Relaxed surfaces of SnNi3 (Pmmn)

Miller indices refer to the conventional cell with roughly a = 5.3 Å, b = 4.2 Å, c = 4.5 Å. A slab's termination, or an adsorbate's site, needn't be the most stable one. Unless it was free, the lattice is the bulk crystal's, which may come from another functional.

A (001) slab (18 Ni and 6 Sn atoms), relaxed in r2SCAN:
24
Lattice="4.226 0 0 0 5.2789 0 0 0 26.2272" pbc="T T F"
Sn 1.056 3.959 7.094
Ni 1.056 1.32 7.41
Ni 3.169 0.044 7.845
Ni 3.169 2.595 7.845
Ni 1.056 2.674 9.387
Ni 1.056 5.244 9.387
Ni 3.169 3.959 9.985
Sn 3.169 1.32 10.092
Sn 1.056 3.959 11.641
Ni 1.056 1.32 11.745
Ni 3.169 0.011 12.35
Ni 3.169 2.628 12.35
Ni 1.056 2.651 13.877
Ni 1.056 5.268 13.877
Ni 3.169 3.959 14.482
Sn 3.169 1.32 14.586
Sn 1.056 3.959 16.135
Ni 1.056 1.32 16.242
Ni 3.169 0.035 16.84
Ni 3.169 2.605 16.84
Ni 1.056 2.684 18.382
Ni 1.056 5.235 18.382
Ni 3.169 3.959 18.817
Sn 3.169 1.32 19.133

A (010) slab (18 Ni and 6 Sn atoms), relaxed in r2SCAN:
24
Lattice="4.4942 0 0 0 5.2789 0 0 0 24.8449" pbc="T T F"
Sn 3.001 1.32 6.981
Ni 0.763 2.677 7.206
Ni 3.066 3.959 7.215
Ni 0.763 5.241 7.206
Ni 3.725 0.012 9.22
Ni 1.369 1.32 9.244
Ni 3.725 2.627 9.22
Sn 1.469 3.959 9.307
Sn 3.011 1.32 11.348
Ni 0.759 0.016 11.385
Ni 0.759 2.623 11.385
Ni 3.136 3.959 11.353
Ni 1.359 1.32 13.492
Ni 3.735 2.656 13.46
Sn 1.483 3.959 13.497
Ni 3.735 5.263 13.46
Sn 3.025 1.32 15.538
Ni 0.769 2.652 15.625
Ni 3.125 3.959 15.601
Ni 0.769 5.266 15.625
Ni 3.731 0.038 17.639
Ni 1.429 1.32 17.63
Ni 3.731 2.602 17.639
Sn 1.493 3.959 17.864

A (201) slab (30 Ni and 10 Sn atoms), relaxed in r2SCAN:
40
Lattice="4.226 0 0 0 10.4239 0 0 0 24.2748" pbc="T T F"
Sn 3.169 5.804 7.156
Ni 3.169 0.445 7.38
Ni 3.169 3.219 7.439
Ni 3.169 8.394 7.414
Sn 1.056 1.852 7.701
Ni 1.056 9.621 7.893
Ni 1.056 4.506 8.017
Ni 1.056 7.194 7.989
Ni 3.169 1.892 9.509
Ni 3.169 4.432 9.478
Ni 3.169 7.077 9.494
Sn 3.169 9.704 9.568
Ni 1.056 3.153 10.148
Ni 1.056 8.385 10.245
Ni 1.056 0.699 10.265
Sn 1.056 5.802 10.251
Ni 3.169 8.271 11.722
Ni 3.169 0.568 11.778
Sn 3.169 3.151 11.754
Ni 3.169 5.758 11.772
Ni 1.056 1.835 12.497
Ni 1.056 7.069 12.503
Sn 1.056 9.677 12.521
Ni 1.056 4.557 12.553
Ni 3.169 1.705 14.01
Ni 3.169 4.443 14.03
Sn 3.169 7.025 14.024
Ni 3.169 9.675 14.126
Sn 1.056 3.124 14.707
Ni 1.056 0.511 14.766
Ni 1.056 5.751 14.781
Ni 1.056 8.395 14.797
Ni 3.169 5.633 16.286
Ni 3.169 8.322 16.258
Ni 3.169 3.206 16.382
Sn 3.169 0.552 16.574
Ni 1.056 9.609 16.836
Ni 1.056 1.959 16.894
Ni 1.056 4.434 16.861
Sn 1.056 7.024 17.119

A (211) slab (36 Ni and 12 Sn atoms), relaxed in r2SCAN:
48
Lattice="6.169 0 0 -0.3791 8.1104 0 0 0 24.6406" pbc="T T F"
Sn 1.067 6.815 7.031
Ni 5.977 0.733 7.27
Sn 1.808 2.425 7.27
Ni 4.458 2.657 7.321
Ni 2.736 4.841 7.281
Ni 3.44 0.387 7.529
Ni 4.636 6.514 7.513
Ni 0.192 4.437 7.557
Ni -0.114 2.451 9.145
Ni 2.69 6.522 9.109
Ni 1.546 0.383 9.163
Sn 4.384 4.471 9.17
Ni 1.732 4.149 9.436
Sn 5.066 0.04 9.516
Ni 3.419 2.067 9.458
Ni 0.193 6.148 9.497
Ni 3.09 0.121 11.155
Sn 1.476 2.134 11.159
Ni -0.164 4.161 11.155
Ni 4.446 6.131 11.214
Ni 4.992 1.832 11.419
Ni 3.444 3.798 11.484
Sn 1.811 5.82 11.477
Ni 0.175 7.835 11.473
Ni 3.104 1.835 13.157
Ni 1.556 3.801 13.222
Ni -0.175 5.909 13.168
Sn 4.358 7.923 13.164
Ni 1.723 7.612 13.427
Ni 0.543 1.473 13.485
Sn 5.072 3.499 13.482
Ni 3.458 5.512 13.486
Sn 1.482 5.593 15.125
Ni -0.193 7.596 15.144
Ni 4.816 1.484 15.205
Ni 3.129 3.566 15.182
Sn 2.164 1.162 15.47
Ni 0.493 3.182 15.496
Ni 5.002 5.251 15.478
Ni 3.479 7.221 15.531
Ni 0.187 1.196 17.083
Ni 3.108 5.247 17.111
Ni 1.533 7.229 17.128
Ni 2.09 2.976 17.319
Ni 3.812 0.793 17.36
Sn 4.74 3.208 17.37
Ni 0.571 4.901 17.371
Sn 5.102 6.929 17.61
